Relaxed point defects in CsPt2Se3 (R-3m)

Each is one defect in a periodic cell, named by the atoms that it adds and removes. Nearby atoms may have rearranged, and its site needn't be the most stable one. Unless it was free, the lattice is the bulk crystal's, which may come from another functional.

One interstitial Se atom (Cs8Pt16Se25, charge +1, atomic moments summing to 0.7 μB), loosely relaxed in r2SCAN:
49
Lattice="-7.4476 -4.2998 7.219 0 8.5997 7.219 -7.4476 4.2998 -7.219" pbc="T T T"
Se -4.901 2.979 -3.844
Cs -7.853 4.54 -2.874
Se -13.008 1.173 -1.25
Se -9.326 1.193 -1.256
Se -5.678 7.557 -1.293
Se -5.514 1.121 -1.211
Se -1.888 1.097 -1.226
Se -3.738 4.226 -1.242
Se -11.208 4.289 -1.209
Se -9.296 7.612 -1.223
Se -7.466 10.732 -1.241
Pt -11.137 0.082 -0.058
Pt -7.451 0.049 -0.008
Pt -3.705 0.031 0.018
Pt -0.009 0.042 0.034
Pt -9.329 3.283 0.023
Pt -5.618 3.263 -0.036
Pt -7.477 6.506 0.004
Se -7.455 2.257 1.236
Se -9.286 5.407 1.249
Se -5.65 5.386 1.195
Cs -11.184 2.209 2.898
Cs -3.794 2.256 2.88
Cs -7.418 8.702 2.923
Cs -7.451 0.035 4.289
Cs -11.156 6.478 4.281
Cs -3.734 6.48 4.309
Se -9.28 3.313 5.942
Se -5.653 3.308 5.974
Se -7.472 6.442 5.977
Pt -11.196 2.173 7.143
Pt -9.308 -1.066 7.171
Pt -5.62 -1.022 7.232
Pt -7.476 2.203 7.186
Pt -3.754 2.203 7.227
Pt -13.037 5.351 7.178
Pt -9.334 5.415 7.223
Pt -5.604 5.423 7.207
Pt -1.875 5.417 7.234
Se -12.903 7.489 8.281
Se -9.293 1.072 8.382
Se -5.679 1.106 8.447
Se -11.191 4.338 8.407
Se -5.543 7.538 8.444
Se -9.365 7.554 8.424
Se -7.467 -2.047 8.474
Se -3.751 4.411 8.458
Se -1.905 7.518 8.488
Cs -7.435 4.334 10.091

One interstitial Se atom (Cs8Pt16Se25, charge -1, atomic moments summing to 0.7 μB), relaxed in r2SCAN:
49
Lattice="-7.4476 -4.2998 7.219 0 8.5997 7.219 -7.4476 4.2998 -7.219" pbc="T T T"
Cs -7.476 4.28 -2.925
Se -13.015 1.088 -1.252
Se -9.38 1.079 -1.265
Se -5.571 1.074 -1.273
Se -1.933 1.089 -1.252
Se -11.202 4.238 -1.253
Se -3.74 4.241 -1.258
Se -9.304 7.536 -1.253
Se -5.642 7.538 -1.251
Se -7.473 10.677 -1.256
Pt -9.329 3.207 -0.04
Pt -5.613 3.204 -0.049
Pt -1.893 3.199 0.001
Pt -7.474 6.427 -0.039
Pt -3.751 6.431 0.003
Pt -5.614 9.66 -0.005
Se -7.468 2.222 1.221
Se -9.248 5.305 1.232
Se -5.7 5.299 1.222
Cs -11.073 2.218 2.896
Cs -3.868 2.207 2.893
Cs -7.48 8.468 2.887
Se -7.484 4.211 3.593
Cs -7.468 0.118 4.309
Cs -3.863 6.347 4.307
Cs -11.087 6.357 4.308
Se -9.248 3.25 5.996
Se -5.705 3.241 5.98
Se -7.484 6.326 5.954
Pt -5.61 -1.1 7.217
Pt -3.749 2.131 7.217
Pt -9.334 5.355 7.244
Pt -5.625 5.351 7.228
Pt -1.89 5.36 7.208
Pt -11.2 8.587 7.207
Pt -7.474 8.579 7.191
Pt -3.751 8.59 7.207
Pt -0.026 8.583 7.209
Pt -7.476 2.128 7.264
Se -13.011 7.48 8.449
Se -9.374 7.495 8.449
Se -5.576 7.486 8.441
Se -1.939 7.481 8.445
Se -7.475 -2.116 8.46
Se -9.308 1.017 8.474
Se -5.639 1.02 8.468
Se -11.205 4.329 8.47
Se -3.753 4.331 8.456
Cs -7.472 4.301 10.13

Cs in place of one Pt atom (Cs9Pt15Se24, charge +1, atomic moments summing to 1.5 μB), loosely relaxed in r2SCAN:
48
Lattice="-7.4476 -4.2998 7.219 0 8.5997 7.219 -7.4476 4.2998 -7.219" pbc="T T T"
Pt -7.449 4.358 -7.162
Cs -7.399 4.452 -2.856
Se -8.923 1.468 -1.381
Se -5.509 1.148 -1.174
Se -1.938 1.15 -1.171
Se -3.722 4.28 -1.218
Se -5.657 7.524 -1.213
Se -9.272 7.627 -1.162
Se -7.488 10.731 -1.199
Se -11.173 4.337 -1.133
Pt -5.561 3.264 0.045
Pt -1.885 3.266 0.048
Pt -7.444 6.501 0.048
Pt -3.724 6.468 0.021
Pt -5.654 9.639 0.043
Pt -3.724 0.043 0.089
Pt -7.446 0.057 0.052
Pt -9.247 3.364 0.058
Pt -11.172 6.539 0.091
Pt -9.33 9.737 0.087
Se -7.413 2.282 1.319
Se -5.625 5.385 1.277
Se -9.231 5.471 1.305
Se -5.822 11.629 1.432
Cs -11.172 1.358 2.238
Cs -7.441 8.587 2.941
Cs -3.724 2.217 2.979
Cs -11.172 4.736 3.842
Cs -7.495 0.154 4.362
Cs -3.723 6.499 4.372
Cs -11.173 7.688 5.693
Se -5.976 -2.83 5.841
Se -9.24 3.224 6.003
Se -7.407 6.43 6.015
Se -5.624 3.327 6.056
Pt -5.65 -0.935 7.281
Pt -7.452 2.202 7.267
Pt -9.24 5.339 7.26
Pt -5.568 5.436 7.304
Se -7.483 -2.017 8.543
Se -9.27 1.087 8.498
Se -5.664 1.174 8.527
Se -11.171 4.375 8.462
Se -5.54 7.545 8.534
Se -1.91 7.546 8.536
Se -3.725 4.416 8.573
Se -9.071 7.329 8.649
Cs -7.455 4.287 10.159

Cs in place of one Pt atom (Cs9Pt15Se24, charge +3), loosely relaxed in r2SCAN:
48
Lattice="-7.4476 -4.2998 7.219 0 8.5997 7.219 -7.4476 4.2998 -7.219" pbc="T T T"
Pt -7.449 4.321 -7.131
Cs -7.309 4.545 -2.895
Se -8.585 1.454 -1.546
Se -3.721 4.248 -1.164
Se -11.179 4.259 -1.167
Se -9.276 7.632 -1.163
Se -5.634 7.561 -1.246
Se -7.506 10.708 -1.168
Se -5.439 1.086 -1.103
Se -2.003 1.089 -1.101
Pt -9.194 3.277 -0.139
Pt -5.57 3.237 0.039
Pt -1.874 3.24 0.041
Pt -11.173 6.47 0.031
Pt -7.44 6.483 -0.007
Pt -5.642 9.656 0.046
Pt -7.445 0.022 0.078
Pt -9.321 9.701 0.149
Pt -3.721 -0.036 0.241
Se -9.232 5.347 1.19
Se -5.634 5.377 1.234
Se -7.446 2.281 1.289
Se -5.816 11.634 1.436
Cs -11.172 1.653 2.522
Cs -7.286 8.42 2.885
Cs -3.722 2.271 3.005
Cs -11.171 5.35 3.984
Cs -7.579 0.252 4.316
Cs -3.722 6.458 4.403
Se -6.322 -2.842 5.678
Se -9.263 3.26 5.97
Se -7.387 6.407 6.044
Cs -11.175 8.139 6.017
Se -5.62 3.331 6.053
Pt -5.717 -1.017 7.087
Pt -11.171 2.17 7.216
Pt -7.457 2.185 7.212
Pt -9.249 5.355 7.262
Pt -5.574 5.4 7.363
Se -5.666 1.054 8.414
Se -11.169 4.373 8.45
Se -7.454 -2.02 8.522
Se -9.261 1.08 8.455
Se -3.724 4.322 8.576
Se -9.076 7.336 8.649
Se -5.564 7.471 8.634
Se -1.885 7.471 8.64
Cs -7.606 4.12 10.104

Cs in place of one Pt atom (Cs9Pt15Se24, charge -1), loosely relaxed in r2SCAN:
48
Lattice="-7.4476 -4.2998 7.219 0 8.5997 7.219 -7.4476 4.2998 -7.219" pbc="T T T"
Cs -7.399 4.344 -2.84
Se -9.047 1.444 -1.31
Se -5.508 1.178 -1.179
Se -1.939 1.178 -1.179
Se -3.724 4.304 -1.242
Se -5.682 7.512 -1.238
Se -7.527 10.752 -1.211
Se -11.173 4.323 -1.062
Se -9.288 7.605 -1.143
Pt -5.664 9.654 -0.024
Pt -7.393 0.071 0.054
Pt -3.724 0.062 0.075
Pt -0.055 0.072 0.055
Pt -5.547 3.291 0.06
Pt -1.903 3.291 0.062
Pt -9.232 3.383 0.15
Pt -11.172 6.535 0.146
Pt -7.446 6.51 0.07
Se -7.376 2.275 1.338
Se -5.608 5.415 1.292
Se -9.21 5.51 1.379
Se -5.795 11.643 1.389
Cs -11.171 1.283 2.082
Cs -3.725 2.158 2.994
Cs -7.435 8.712 2.958
Cs -11.174 4.51 3.76
Cs -7.496 0.045 4.379
Cs -3.723 6.551 4.379
Cs -11.172 7.574 5.43
Se -5.848 -2.854 5.913
Se -9.216 3.212 5.977
Se -7.368 6.452 6.007
Se -5.608 3.306 6.075
Pt -11.172 2.191 7.223
Pt -9.231 5.353 7.194
Pt -7.451 2.212 7.289
Pt -5.552 5.429 7.306
Pt -1.896 5.429 7.307
Pt -5.665 -0.915 7.372
Se -11.172 4.417 8.41
Se -9.287 1.115 8.51
Se -5.526 7.547 8.538
Se -1.921 7.547 8.538
Se -7.521 -2.025 8.559
Se -5.686 1.213 8.601
Se -3.724 4.423 8.613
Se -9.1 7.343 8.607
Cs -7.458 4.412 10.177

Cs in place of one Pt atom (Cs9Pt15Se24, charge -3), relaxed in r2SCAN:
48
Lattice="-7.4476 -4.2998 7.219 0 8.5997 7.219 -7.4476 4.2998 -7.219" pbc="T T T"
Cs -7.447 4.306 -3.002
Se -12.504 1.394 -1.538
Se -2.398 1.397 -1.541
Se -7.449 10.138 -1.541
Se -9.305 1.12 -1.279
Se -5.597 1.122 -1.274
Se -11.135 4.265 -1.289
Se -3.767 4.269 -1.287
Se -9.247 7.495 -1.272
Se -5.652 7.495 -1.272
Pt -11.066 0.005 -0.007
Pt -9.295 3.233 -0.017
Pt -5.608 3.237 -0.014
Pt -1.921 3.319 -0.004
Pt -7.45 6.405 0.01
Pt -3.725 6.452 -0.001
Pt -5.54 9.579 -0.008
Se -7.451 2.192 1.257
Se -9.286 5.341 1.258
Se -5.613 5.345 1.261
Cs -11.279 2.108 2.843
Cs -3.617 2.105 2.841
Cs -7.45 8.742 2.83
Cs -7.449 -0.136 4.378
Cs -11.277 6.494 4.367
Cs -3.622 6.493 4.364
Se -7.452 6.411 5.949
Se -9.286 3.257 5.955
Se -5.614 3.255 5.953
Pt -5.534 -0.983 7.216
Pt -3.726 2.148 7.215
Pt -7.45 2.196 7.206
Pt -1.916 5.282 7.207
Pt -9.29 5.367 7.229
Pt -5.611 5.367 7.223
Pt -7.453 8.602 7.213
Pt -3.833 8.601 7.208
Se -9.246 1.101 8.486
Se -5.653 1.1 8.484
Se -11.136 4.34 8.498
Se -3.765 4.339 8.493
Se -9.308 7.484 8.484
Se -5.594 7.484 8.479
Se -7.452 -1.553 8.734
Se -12.515 7.215 8.733
Se -2.392 7.21 8.736
Cs -7.451 4.296 10.204
Cs -7.453 4.299 14.413

Cs in place of one Pt atom (Cs9Pt15Se24, charge +2, atomic moments summing to 0.7 μB), loosely relaxed in r2SCAN:
48
Lattice="-7.4476 -4.2998 7.219 0 8.5997 7.219 -7.4476 4.2998 -7.219" pbc="T T T"
Pt -7.438 4.329 -7.134
Cs -7.371 4.514 -2.858
Se -8.769 1.466 -1.475
Se -11.161 4.287 -1.177
Se -3.716 4.275 -1.211
Se -9.274 7.641 -1.151
Se -5.636 7.557 -1.229
Se -7.502 10.709 -1.164
Se -5.443 1.107 -1.143
Se -1.96 1.115 -1.15
Pt -7.413 0.042 0.043
Pt -1.883 3.246 0.026
Pt -9.222 3.314 -0.021
Pt -5.548 3.253 0.032
Pt -7.436 6.505 0.024
Pt -11.169 6.488 0.054
Pt -5.655 9.642 0.071
Pt -9.331 9.718 0.148
Pt -3.688 -0.003 0.171
Se -9.224 5.404 1.246
Se -5.622 5.382 1.247
Se -7.405 2.275 1.286
Se -5.845 11.624 1.464
Cs -11.187 1.545 2.437
Cs -7.357 8.483 2.939
Cs -3.728 2.251 2.984
Cs -11.166 5.152 3.953
Cs -7.535 0.231 4.311
Cs -3.73 6.459 4.393
Se -6.229 -2.846 5.714
Se -9.245 3.25 5.985
Se -5.617 3.311 6.045
Se -7.392 6.412 6.027
Cs -11.199 7.951 5.964
Pt -5.684 -1.005 7.124
Pt -11.166 2.175 7.224
Pt -7.451 2.174 7.225
Pt -9.246 5.361 7.257
Pt -5.571 5.4 7.327
Se -5.657 1.066 8.441
Se -7.463 -2.014 8.519
Se -9.265 1.073 8.463
Se -11.161 4.378 8.462
Se -3.737 4.347 8.583
Se -9.084 7.365 8.645
Se -5.553 7.503 8.565
Se -1.901 7.503 8.62
Cs -7.57 4.177 10.098

Cs in place of one Pt atom (Cs9Pt15Se24, charge -2, atomic moments summing to 0.7 μB), relaxed in r2SCAN:
48
Lattice="-7.4476 -4.2998 7.219 0 8.5997 7.219 -7.4476 4.2998 -7.219" pbc="T T T"
Cs -7.445 4.297 -2.97
Se -12.516 1.39 -1.516
Se -2.386 1.399 -1.527
Se -7.453 10.155 -1.481
Se -9.316 1.131 -1.263
Se -5.589 1.13 -1.268
Se -11.125 4.275 -1.282
Se -3.772 4.273 -1.28
Se -9.258 7.496 -1.264
Se -5.642 7.493 -1.263
Pt -9.286 3.242 -0.008
Pt -5.61 3.239 -0.007
Pt -7.451 6.414 0.015
Pt -3.726 6.451 -0.001
Pt -5.545 9.587 0.002
Se -7.45 2.191 1.26
Se -9.283 5.349 1.264
Se -5.617 5.348 1.263
Cs -11.258 2.116 2.849
Cs -3.642 2.119 2.846
Cs -7.448 8.707 2.852
Cs -7.453 -0.101 4.354
Cs -11.254 6.479 4.36
Cs -3.647 6.483 4.357
Se -5.618 3.251 5.949
Se -9.283 3.253 5.953
Se -7.452 6.411 5.951
Pt -9.357 -0.987 7.204
Pt -5.539 -0.992 7.201
Pt -7.45 2.176 7.192
Pt -3.726 2.15 7.215
Pt -1.913 5.291 7.221
Pt -9.297 5.367 7.215
Pt -5.604 5.366 7.209
Pt -11.066 8.599 7.213
Pt -7.451 8.602 7.213
Pt -3.836 8.604 7.205
Se -9.258 1.103 8.477
Se -5.642 1.1 8.475
Se -11.132 4.332 8.493
Se -3.774 4.328 8.491
Se -9.316 7.476 8.475
Se -5.583 7.475 8.469
Se -7.447 -1.567 8.68
Se -12.524 7.211 8.723
Se -2.378 7.218 8.712
Cs -7.455 4.305 10.179
Cs -7.451 4.3 14.414

Cs in place of one Se atom (Cs9Pt16Se23, charge +1), loosely relaxed in r2SCAN:
48
Lattice="-7.4476 -4.2998 7.219 0 8.5997 7.219 -7.4476 4.2998 -7.219" pbc="T T T"
Cs -7.4 4.266 -2.903
Se -9.353 1.106 -1.286
Se -5.514 1.137 -1.311
Se -11.138 4.249 -1.255
Se -12.971 1.09 -1.25
Se -3.63 4.284 -1.246
Se -5.641 7.526 -1.171
Se -7.433 10.747 -1.166
Se -1.885 1.278 -1.135
Se -9.263 7.508 -1.137
Pt -3.703 0.078 -0.016
Pt -12.977 3.204 -0.024
Pt -9.281 3.217 -0.034
Pt -5.514 3.22 -0.037
Pt -11.2 6.421 0.044
Pt -7.407 6.407 0.074
Se -7.407 2.189 1.169
Se -9.257 5.3 1.262
Se -5.542 5.294 1.267
Cs -3.891 2.049 2.884
Cs -11.111 2.107 2.856
Cs -7.549 8.678 2.85
Cs -1.048 4.914 3.149
Cs -7.399 -0.021 4.208
Cs -11.131 6.418 4.301
Cs -4.142 6.714 4.366
Se -7.451 6.359 5.897
Se -9.266 3.171 5.953
Se -5.718 3.166 6.055
Pt -9.12 -0.771 7.146
Pt -7.591 1.896 7.119
Pt -7.427 8.591 7.129
Pt -11.101 2.115 7.192
Pt -9.278 5.327 7.161
Pt -5.618 5.325 7.193
Pt -13.007 5.355 7.23
Pt -1.9 5.402 7.201
Pt -11.152 8.575 7.171
Pt -7.439 -4.243 7.254
Se -5.683 0.995 8.426
Se -12.952 7.494 8.447
Se -9.32 7.469 8.373
Se -5.52 7.485 8.354
Se -1.927 7.535 8.449
Se -7.393 -2.022 8.457
Se -11.111 4.327 8.455
Se -3.755 4.361 8.463
Cs -7.457 4.545 10.1

Cs in place of one Se atom (Cs9Pt16Se23, charge +3), relaxed in r2SCAN:
48
Lattice="-7.4476 -4.2998 7.219 0 8.5997 7.219 -7.4476 4.2998 -7.219" pbc="T T T"
Cs -7.375 4.153 -2.864
Se -9.356 1.128 -1.289
Se -5.449 1.178 -1.294
Se -12.999 1.079 -1.242
Se -11.275 4.198 -1.17
Se -5.651 7.504 -1.156
Se -7.458 10.71 -1.199
Se -1.815 1.265 -1.096
Se -9.314 7.458 -1.146
Se -3.407 4.277 -0.971
Pt -3.653 0.082 -0.01
Pt -9.32 3.23 -0.045
Pt -5.435 3.244 0.006
Pt -5.582 9.636 -0.028
Pt -7.418 12.867 0.047
Pt -7.434 6.401 0.056
Se -7.386 2.267 1.089
Se -9.292 5.31 1.247
Se -5.54 5.344 1.273
Cs -7.554 8.672 2.847
Cs -3.837 1.97 2.938
Cs -11.091 2.093 2.884
Cs -1.165 4.897 3.132
Cs -7.317 0.059 4.029
Cs -11.159 6.468 4.284
Cs -4.168 6.749 4.363
Se -9.292 3.271 5.925
Se -7.457 6.4 5.899
Se -5.785 3.172 6.058
Pt -8.712 -0.75 7.072
Pt -7.705 1.869 7.061
Pt -7.401 8.633 7.116
Pt -5.719 -1.09 7.203
Pt -11.086 2.183 7.221
Pt -5.632 5.329 7.175
Pt -9.286 5.385 7.166
Pt -1.922 5.356 7.172
Pt -11.148 8.604 7.168
Pt -3.828 2.101 7.269
Se -5.487 7.491 8.307
Se -5.805 1.023 8.424
Se -3.778 4.344 8.439
Se -11.131 4.389 8.445
Se -12.919 7.448 8.429
Se -9.306 7.52 8.36
Se -7.417 -2.188 8.542
Se -1.917 7.463 8.451
Cs -7.45 4.542 10.099

Cs in place of one Se atom (Cs9Pt16Se23, charge -1, atomic moments summing to 1.5 μB), loosely relaxed in r2SCAN:
48
Lattice="-7.4476 -4.2998 7.219 0 8.5997 7.219 -7.4476 4.2998 -7.219" pbc="T T T"
Cs -7.353 4.279 -2.869
Se -5.857 7.648 -1.456
Se -1.896 0.973 -1.343
Se -9.237 7.485 -1.29
Se -7.402 10.732 -1.325
Se -12.972 1.129 -1.231
Se -9.342 1.108 -1.241
Se -5.534 1.129 -1.229
Se -11.177 4.232 -1.219
Se -3.651 4.281 -1.123
Pt -11.161 0.01 -0.005
Pt -7.442 0.004 0.004
Pt -1.844 3.138 -0.031
Pt -9.304 3.219 0.01
Pt -5.566 3.237 0.035
Pt -11.137 6.45 -0.013
Pt -7.422 6.433 -0.009
Pt -13.027 3.226 0.051
Pt -3.63 6.404 0.124
Se -7.449 2.202 1.258
Se -9.23 5.334 1.258
Se -5.602 5.372 1.253
Cs -3.864 1.984 2.845
Cs -7.512 8.664 2.816
Cs -1.116 4.942 2.905
Cs -11.167 2.157 2.961
Cs -11.107 6.381 4.338
Cs -4.124 6.694 4.315
Cs -7.526 0.069 4.432
Se -5.482 3.32 5.882
Se -7.448 6.384 5.986
Se -9.249 3.182 6.09
Pt -1.836 5.363 7.078
Pt -7.36 2.209 7.201
Pt -13.038 5.361 7.154
Pt -9.314 5.366 7.235
Pt -5.537 5.386 7.196
Pt -3.712 8.573 7.192
Se -11.206 4.339 8.434
Se -3.653 4.37 8.406
Se -1.889 7.442 8.385
Se -12.968 7.471 8.437
Se -7.444 -2.162 8.476
Se -5.593 1.084 8.477
Se -9.354 7.507 8.461
Se -5.537 7.5 8.471
Cs -7.374 4.549 10.065
Pt -7.434 4.278 14.401

Cs in place of one Se atom (Cs9Pt16Se23, charge -3), loosely relaxed in r2SCAN:
48
Lattice="-7.4476 -4.2998 7.219 0 8.5997 7.219 -7.4476 4.2998 -7.219" pbc="T T T"
Cs -7.319 4.286 -2.901
Se -5.889 7.695 -1.622
Se -9.243 7.485 -1.47
Se -7.377 10.683 -1.492
Se -12.969 1.13 -1.33
Se -9.356 1.112 -1.266
Se -11.179 4.218 -1.305
Se -5.578 1.185 -1.212
Se -3.659 4.295 -0.897
Pt -7.445 6.478 -0.139
Pt -7.475 0.024 0.013
Pt -9.327 3.23 -0.028
Pt -1.958 2.893 0.072
Pt -5.655 3.277 0.112
Pt -3.695 6.431 0.338
Se -9.248 5.386 1.156
Se -7.533 2.199 1.303
Se -5.744 5.432 1.301
Cs -1.313 5.069 2.583
Cs -7.515 8.657 2.736
Cs -3.883 1.897 2.803
Cs -11.183 2.166 2.962
Cs -11.092 6.332 4.324
Cs -4.13 6.669 4.291
Cs -7.695 0.112 4.665
Se -5.379 3.428 5.633
Se -1.94 9.385 5.589
Se -7.522 6.398 5.997
Se -9.257 3.162 6.327
Pt -1.81 5.339 6.944
Pt -3.701 2.159 7.066
Pt -13.053 5.36 7.08
Pt -5.563 5.397 7.115
Pt -3.729 8.58 7.105
Pt -5.585 -1.083 7.199
Pt -11.188 8.624 7.172
Pt -7.208 2.37 7.29
Pt -9.379 5.41 7.321
Se -1.876 7.422 8.238
Se -3.643 4.371 8.267
Se -7.441 -2.228 8.416
Se -5.522 1.081 8.436
Se -13.019 7.473 8.354
Se -5.543 7.503 8.446
Se -11.291 4.412 8.516
Se -9.398 7.577 8.499
Cs -7.296 4.568 10.022
Pt -7.444 4.265 14.247

Cs in place of one Se atom (Cs9Pt16Se23, charge +2, atomic moments summing to 0.8 μB), relaxed in r2SCAN:
48
Lattice="-7.4476 -4.2998 7.219 0 8.5997 7.219 -7.4476 4.2998 -7.219" pbc="T T T"
Pt -7.428 4.298 -7.167
Cs -7.383 4.185 -2.865
Se -9.361 1.124 -1.299
Se -5.466 1.168 -1.305
Se -13.005 1.092 -1.24
Se -11.245 4.214 -1.191
Se -5.653 7.5 -1.164
Se -7.449 10.724 -1.19
Se -1.831 1.27 -1.116
Se -3.463 4.279 -1.09
Se -9.291 7.465 -1.132
Pt -3.669 0.083 -0.014
Pt -9.319 3.223 -0.039
Pt -5.444 3.239 -0.009
Pt -7.42 6.392 0.076
Se -7.391 2.246 1.104
Se -9.283 5.298 1.266
Se -5.525 5.321 1.283
Cs -7.546 8.675 2.845
Cs -3.846 1.993 2.91
Cs -11.121 2.092 2.871
Cs -1.122 4.89 3.145
Cs -7.359 0.052 4.086
Cs -11.152 6.447 4.292
Cs -4.145 6.742 4.367
Se -9.287 3.231 5.922
Se -7.452 6.387 5.885
Se -5.753 3.168 6.053
Pt -8.828 -0.749 7.094
Pt -7.663 1.901 7.098
Pt -7.412 8.622 7.108
Pt -5.688 -1.078 7.198
Pt -11.087 2.162 7.206
Pt -13.021 5.337 7.199
Pt -5.63 5.329 7.179
Pt -9.281 5.364 7.15
Pt -1.912 5.369 7.183
Pt -11.156 8.6 7.165
Pt -3.803 2.105 7.276
Se -9.313 7.504 8.35
Se -5.504 7.493 8.318
Se -5.771 1.021 8.436
Se -11.119 4.369 8.441
Se -3.772 4.352 8.447
Se -12.93 7.457 8.432
Se -1.925 7.486 8.452
Se -7.393 -2.155 8.568
Cs -7.46 4.545 10.098

Cs in place of one Se atom (Cs9Pt16Se23, charge -2, atomic moments summing to 0.7 μB), loosely relaxed in r2SCAN:
48
Lattice="-7.4476 -4.2998 7.219 0 8.5997 7.219 -7.4476 4.2998 -7.219" pbc="T T T"
Cs -7.337 4.273 -2.889
Se -5.922 7.649 -1.573
Se -7.398 10.681 -1.462
Se -9.261 7.479 -1.386
Se -12.961 1.14 -1.311
Se -9.343 1.128 -1.265
Se -11.195 4.248 -1.267
Se -5.56 1.196 -1.224
Se -3.615 4.264 -0.957
Pt -7.456 6.457 -0.068
Pt -7.451 0.043 0.003
Pt -9.341 3.235 -0.006
Pt -1.914 2.947 0.128
Pt -5.615 3.282 0.087
Pt -3.65 6.44 0.187
Se -9.259 5.365 1.215
Se -7.508 2.222 1.282
Se -5.657 5.444 1.26
Cs -1.286 5.026 2.701
Cs -3.921 1.935 2.84
Cs -7.506 8.697 2.754
Cs -11.203 2.122 2.947
Cs -11.132 6.363 4.293
Cs -4.151 6.741 4.285
Cs -7.713 -0.069 4.543
Se -1.922 9.401 5.606
Se -5.489 3.383 5.836
Se -7.454 6.425 5.979
Se -9.295 3.215 6.086
Pt -1.827 5.353 6.986
Pt -3.713 2.173 7.148
Pt -7.347 2.268 7.12
Pt -13.054 5.345 7.069
Pt -3.713 8.612 7.118
Pt -5.597 -1.08 7.219
Pt -9.332 5.404 7.227
Pt -5.526 5.44 7.173
Pt -11.17 8.625 7.168
Se -1.874 7.447 8.258
Se -12.998 7.46 8.339
Se -7.429 -2.236 8.441
Se -5.625 1.091 8.423
Se -11.233 4.395 8.43
Se -3.637 4.393 8.352
Se -9.371 7.54 8.453
Se -5.525 7.554 8.463
Cs -7.323 4.53 10.003
Pt -7.435 4.27 14.265

Pt in place of one Cs atom (Cs7Pt17Se24, charge +1, atomic moments summing to 1.7 μB), loosely relaxed in r2SCAN:
48
Lattice="-7.4476 -4.2998 7.219 0 8.5997 7.219 -7.4476 4.2998 -7.219" pbc="T T T"
Pt -7.442 4.295 -1.446
Se -12.977 1.103 -1.275
Se -9.361 1.075 -1.28
Se -5.527 1.075 -1.278
Se -1.913 1.105 -1.273
Se -11.183 4.247 -1.298
Se -3.706 4.247 -1.294
Se -9.273 7.579 -1.283
Se -5.615 7.578 -1.283
Se -7.445 10.695 -1.28
Pt -9.315 3.213 -0.072
Pt -5.573 3.213 -0.068
Pt -7.444 6.462 -0.078
Se -7.446 2.175 1.223
Se -9.278 5.354 1.205
Se -5.611 5.355 1.208
Cs -11.492 1.973 2.936
Cs -3.405 1.981 2.935
Cs -7.442 8.975 2.941
Cs -7.446 0.005 4.277
Cs -11.147 6.429 4.275
Cs -3.739 6.431 4.277
Se -9.267 3.248 5.932
Se -5.623 3.249 5.931
Se -7.444 6.394 5.93
Pt -9.309 -1.077 7.179
Pt -5.579 -1.077 7.176
Pt -7.444 2.141 7.16
Pt -11.164 2.154 7.173
Pt -3.724 2.154 7.17
Pt -13.034 5.38 7.183
Pt -9.313 5.372 7.167
Pt -5.576 5.372 7.167
Pt -1.854 5.379 7.186
Pt -11.17 8.59 7.183
Pt -7.444 8.585 7.179
Pt -3.718 8.592 7.188
Se -7.444 -2.094 8.41
Se -9.257 1.05 8.41
Se -5.629 1.05 8.407
Se -11.166 4.354 8.421
Se -3.723 4.353 8.421
Se -12.994 7.501 8.413
Se -9.349 7.483 8.416
Se -5.539 7.482 8.418
Se -1.893 7.501 8.415
Cs -7.446 4.307 10.075
Pt -7.445 4.303 14.389

Pt in place of one Cs atom (Cs7Pt17Se24, charge -1), relaxed in r2SCAN:
48
Lattice="-7.4476 -4.2998 7.219 0 8.5997 7.219 -7.4476 4.2998 -7.219" pbc="T T T"
Pt -8.808 5.112 -1.937
Se -1.902 1.096 -1.351
Se -12.924 1.09 -1.341
Se -11.103 4.32 -1.315
Se -9.297 7.481 -1.304
Se -7.415 10.643 -1.341
Se -9.326 1.118 -1.228
Se -5.533 1.129 -1.22
Se -3.751 4.222 -1.235
Se -5.63 7.518 -1.237
Pt -12.975 3.178 -0.063
Pt -7.425 0.004 0.01
Pt -9.295 3.219 0.027
Pt -5.614 3.241 0.021
Pt -11.168 6.45 0.038
Pt -7.429 6.44 0.025
Pt -3.716 6.428 -0.001
Pt -9.25 9.656 -0.044
Se -7.452 2.196 1.276
Se -9.257 5.345 1.31
Se -5.622 5.356 1.265
Cs -3.56 2.087 2.802
Cs -11.516 1.932 2.937
Cs -7.429 9.047 2.949
Cs -7.419 0.026 4.3
Cs -11.11 6.399 4.287
Cs -3.744 6.402 4.303
Se -9.247 3.229 5.971
Se -5.609 3.25 6.011
Se -7.415 6.398 5.97
Pt -9.29 -1.102 7.142
Pt -7.432 2.117 7.212
Pt -13.015 5.351 7.166
Pt -9.283 5.36 7.202
Pt -5.551 5.384 7.228
Pt -11.144 8.583 7.166
Pt -3.691 8.596 7.156
Se -7.427 -2.147 8.353
Se -9.246 0.991 8.43
Se -11.158 4.351 8.44
Se -12.988 7.49 8.363
Se -9.347 7.481 8.442
Se -5.489 7.513 8.445
Se -1.848 7.519 8.365
Se -5.631 0.972 8.452
Se -3.666 4.385 8.472
Cs -7.407 4.275 10.069
Pt -7.415 4.281 14.297
